Relaxed surfaces of HfN (P63/mmc)

Miller indices refer to the conventional cell with roughly a = 3.1 Å, c = 5.4 Å. A slab's termination, or an adsorbate's site, needn't be the most stable one. Unless it was free, the lattice is the bulk crystal's, which may come from another functional.

A (10-10) slab (12 Hf and 12 N atoms), relaxed in r2SCAN:
24
Lattice="3.1438 0 0 0 5.4265 0 0 0 30.428" pbc="T T F"
Hf 0 4.07 7.719
N 1.572 2.714 8.376
N 1.572 5.426 8.376
Hf 0 1.357 9.211
Hf 1.572 4.07 10.247
N 0 0.013 11.128
N 0 2.701 11.128
Hf 1.572 1.357 12.022
Hf 0 4.07 12.95
N 1.572 0.002 13.851
N 1.572 2.712 13.851
Hf 0 1.357 14.757
Hf 1.572 4.07 15.671
N 0 2.715 16.577
N 0 5.425 16.577
Hf 1.572 1.357 17.478
Hf 0 4.07 18.407
N 1.572 2.726 19.3
N 1.572 5.414 19.3
Hf 0 1.357 20.181
Hf 1.572 4.07 21.217
N 0 0.001 22.052
N 0 2.712 22.052
Hf 1.572 1.357 22.709

A (20-21) slab (32 Hf and 32 N atoms), relaxed in r2SCAN:
64
Lattice="3.1438 0 0 0 22.3784 0 0 0 25.5631" pbc="T T F"
Hf 1.572 4.089 7.821
Hf 0 15.212 7.819
N 0 22.209 7.756
N 0 2.63 8.054
N 1.572 13.703 8.08
Hf 1.572 0.987 8.49
N 0 5.279 8.772
Hf 0 12.307 8.781
N 1.572 16.417 8.769
Hf 0 20.656 9.025
Hf 1.572 9.489 9.122
N 0 7.956 9.427
N 1.572 19.133 9.381
Hf 1.572 6.438 9.898
Hf 0 17.597 9.864
N 1.572 21.748 10.146
N 0 10.535 10.233
Hf 0 3.488 10.26
Hf 1.572 14.67 10.294
N 1.572 1.949 10.756
N 0 13.129 10.826
Hf 0 0.464 11.354
N 1.572 4.616 11.449
Hf 1.572 11.612 11.396
N 0 15.795 11.45
Hf 0 8.747 11.601
Hf 1.572 19.935 11.559
N 0 18.428 12.038
N 1.572 7.227 12.104
Hf 0 5.7 12.645
Hf 1.572 16.913 12.627
N 0 21.069 12.73
N 1.572 9.849 12.833
Hf 1.572 2.84 12.918
Hf 0 14.005 12.936
N 0 1.313 13.459
N 1.572 12.49 13.525
Hf 0 10.982 14.004
Hf 1.572 22.17 13.962
N 0 3.923 14.114
N 1.572 15.123 14.113
Hf 1.572 8.075 14.21
Hf 0 19.306 14.167
N 1.572 17.788 14.737
N 0 6.591 14.807
Hf 1.572 5.052 15.303
Hf 0 16.248 15.269
N 1.572 20.383 15.33
N 0 9.169 15.417
Hf 0 2.101 15.665
Hf 1.572 13.321 15.699
N 1.572 0.583 16.136
N 0 11.785 16.182
Hf 0 21.428 16.441
Hf 1.572 10.261 16.538
N 1.572 3.261 16.791
N 0 14.501 16.794
Hf 1.572 18.611 16.782
Hf 0 7.553 17.073
N 1.572 5.909 17.509
N 0 17.215 17.484
Hf 0 4.45 17.742
Hf 1.572 15.705 17.744
N 1.572 8.708 17.807

A (10-11) slab (12 Hf and 12 N atoms), relaxed in r2SCAN with the first 8 atoms held:
24
Lattice="3.1438 0 0 1.5719 6.0712 0 0 0 28.5869" pbc="T T F"
N 1.572 3.629 12.367
Hf 1.572 1.603 13.381
N 1.572 6.054 13.584
Hf 3.144 4.435 13.786
N 3.144 2.408 14.8
Hf 3.144 0.382 15.814
N 3.144 4.833 16.017
Hf 1.572 3.214 16.22
N 1.572 5.867 7.745
N 3.144 2.507 8.644
Hf 1.572 4.047 8.631
Hf 1.572 0.772 8.692
N 3.144 4.889 9.96
Hf 3.144 2.801 10.958
N 1.572 1.212 11.089
Hf 1.572 5.665 11.359
N 1.572 1.189 17.224
Hf 3.144 5.223 18.265
N 1.572 3.609 18.479
Hf 3.144 1.994 18.635
N 1.572 6.023 19.653
Hf 1.572 3.881 20.66
Hf 1.572 0.771 20.935
N 3.144 2.369 21.032

A (11-20) slab (14 Hf and 14 N atoms), relaxed in r2SCAN:
28
Lattice="5.4265 0 0 0 5.4452 0 0 0 24.4314" pbc="T T F"
Hf 4.07 1.547 7.573
Hf 1.357 3.898 7.573
N 0 0 7.657
N 2.713 0 7.657
N 0 2.723 8.967
N 2.713 2.723 8.967
Hf 1.357 0.924 9.072
Hf 4.07 4.521 9.072
Hf 4.07 1.805 10.616
Hf 1.357 3.64 10.616
N 0 0 10.682
N 2.713 0 10.682
Hf 1.357 0.924 12.216
N 0 2.723 12.216
N 2.713 2.723 12.216
Hf 4.07 4.521 12.216
N 0 0 13.75
N 2.713 0 13.75
Hf 4.07 1.805 13.815
Hf 1.357 3.64 13.815
Hf 1.357 0.924 15.36
Hf 4.07 4.521 15.36
N 0 2.723 15.464
N 2.713 2.723 15.464
N 0 0 16.774
N 2.713 0 16.774
Hf 4.07 1.547 16.858
Hf 1.357 3.898 16.858
